Relaxed point defects in Ti2ReRu (P4/mmm)

Each is one defect in a periodic cell, named by the atoms that it adds and removes. Nearby atoms may have rearranged, and its site needn't be the most stable one. Unless it was free, the lattice is the bulk crystal's, which may come from another functional.

One Ti vacancy (Re12Ru12Ti23), relaxed in r2SCAN:
47
Lattice="6.162 -3.081 -6.1954 6.162 3.081 6.1954 3.081 -6.162 6.1954" pbc="T T T"
Re 6.152 -3.092 -4.734
Ru 7.698 -4.613 -3.089
Ru 4.622 -1.553 -3.099
Ru 7.675 -1.572 -3.115
Ti 6.159 -3.088 -1.547
Ti 9.261 -3.068 -1.516
Re 7.704 -4.633 0
Re 10.781 -4.633 0.008
Re 1.488 -1.509 0.044
Re 4.6 -1.546 -0.001
Re 7.695 -1.547 -0.005
Ti 9.251 -3.07 1.525
Ti 12.283 -3.06 1.537
Ti 9.262 -0.039 1.537
Ti 6.152 -6.17 1.562
Ti 9.238 -6.148 1.566
Ti 3.075 -3.09 1.567
Ti 6.156 -3.088 1.552
Ti 3.095 -0.005 1.565
Ti 6.167 -0.004 1.556
Ru 4.614 -4.63 3.114
Ru 7.703 -4.623 3.096
Ru 10.785 -4.624 3.102
Ru 4.616 -1.539 3.111
Ru 7.709 -1.539 3.097
Ru 10.809 -1.518 3.069
Ru 4.61 1.54 3.101
Ru 7.701 1.528 3.12
Ti 6.153 -6.16 4.648
Ti 9.237 -6.164 4.649
Ti 3.08 -3.089 4.648
Ti 6.167 -3.074 4.643
Ti 12.318 -3.087 4.649
Ti 9.235 -0.008 4.644
Ti 12.334 -6.184 4.67
Ti 9.238 -3.09 4.652
Ti 6.134 0.009 4.664
Re 13.896 -4.678 6.236
Re 4.609 -4.64 6.21
Re 7.696 -4.619 6.193
Re 10.806 -4.637 6.203
Re 7.689 -1.516 6.202
Re 10.773 -1.548 6.194
Ti 9.242 -3.081 7.745
Ti 6.162 -3.075 7.753
Ru 7.691 -1.539 9.319
Ti 9.212 -3.114 10.852

One Re vacancy (Re11Ru12Ti24), relaxed in r2SCAN:
47
Lattice="6.162 -3.081 -6.1954 6.162 3.081 6.1954 3.081 -6.162 6.1954" pbc="T T T"
Ti 6.186 -3.056 -4.668
Ru 7.71 -4.62 -3.102
Ru 7.704 -1.543 -3.095
Ti 6.161 -3.083 -1.554
Ti 9.244 -3.087 -1.555
Re 7.712 -4.633 -0.001
Re 10.782 -4.617 -0.002
Re 4.612 -1.529 0.001
Re 7.701 -1.541 0.007
Re 10.794 -1.524 0.001
Ti 9.263 -6.185 1.529
Ti 3.062 0.024 1.531
Ti 6.166 -6.162 1.557
Ti 3.08 -3.075 1.555
Ti 6.163 -3.079 1.554
Ti 9.241 -3.085 1.556
Ti 12.325 -3.081 1.556
Ti 6.16 -0.001 1.56
Ti 9.243 -0.001 1.557
Ru 7.705 -7.696 3.095
Ru 4.62 -4.619 3.095
Ru 7.7 -4.628 3.101
Ru 10.784 -4.629 3.086
Ru 4.614 -1.542 3.102
Ru 7.696 -1.548 3.104
Ru 10.79 -1.533 3.091
Ti 9.239 -6.162 4.638
Ti 12.328 -6.163 4.639
Ti 9.243 -3.08 4.638
Ti 12.326 -3.08 4.635
Ti 6.161 0 4.639
Ti 9.245 0.004 4.64
Ti 6.142 -6.139 4.666
Ti 3.1 -3.105 4.664
Ti 6.138 -3.106 4.668
Re 7.71 -4.623 6.195
Re 10.783 -4.621 6.195
Re 13.857 -4.62 6.195
Re 7.692 -1.557 6.195
Re 10.785 -1.54 6.188
Re 7.704 1.536 6.197
Ti 6.141 -3.102 7.725
Ti 9.239 -3.08 7.752
Ru 7.7 -4.616 9.291
Ru 10.783 -4.614 9.304
Ru 7.705 -1.546 9.295
Ti 9.264 -3.06 10.861

One Ru vacancy (Re12Ru11Ti24), relaxed in r2SCAN:
47
Lattice="6.162 -3.081 -6.1954 6.162 3.081 6.1954 3.081 -6.162 6.1954" pbc="T T T"
Ti 6.179 -3.063 -4.626
Ru 7.702 -4.634 -3.094
Ru 4.611 -1.54 -3.096
Ti 6.181 -3.06 -1.564
Ti 9.227 -3.061 -1.567
Re 4.628 -4.615 -0.005
Re 7.709 -4.621 -0.001
Re 10.777 -4.622 0.001
Re 1.539 -1.533 0.009
Re 4.623 -1.533 -0.001
Re 7.704 -1.54 0.007
Re 10.781 -1.535 -0.002
Ti 6.164 -6.161 1.55
Ti 12.323 -3.081 1.548
Ti 6.16 0.001 1.55
Ti 9.245 0 1.55
Ti 9.259 -6.182 1.567
Ti 3.081 -3.078 1.551
Ti 6.162 -3.082 1.555
Ti 9.243 -3.084 1.551
Ti 3.063 0.017 1.57
Ru 4.621 -4.62 3.094
Ru 7.71 -4.631 3.097
Ru 10.784 -4.609 3.094
Ru 4.614 -1.531 3.098
Ru 7.703 -1.542 3.101
Ru 10.792 -1.526 3.1
Ru 4.632 1.54 3.096
Ru 7.702 1.54 3.098
Ti 6.164 -6.163 4.646
Ti 9.261 -6.179 4.625
Ti 12.307 -6.18 4.626
Ti 3.081 -3.078 4.644
Ti 6.162 -3.08 4.641
Ti 9.243 -3.084 4.644
Ti 12.325 -3.081 4.647
Ti 6.16 -0.001 4.646
Ti 9.242 -0.001 4.648
Re 4.62 -4.622 6.188
Re 7.701 -4.629 6.196
Re 10.785 -4.629 6.186
Re 13.867 -4.627 6.198
Re 7.696 -1.547 6.2
Ti 9.244 -3.08 7.743
Ti 6.143 -3.102 7.759
Ru 7.694 -1.555 9.291
Ti 9.241 -3.081 10.841
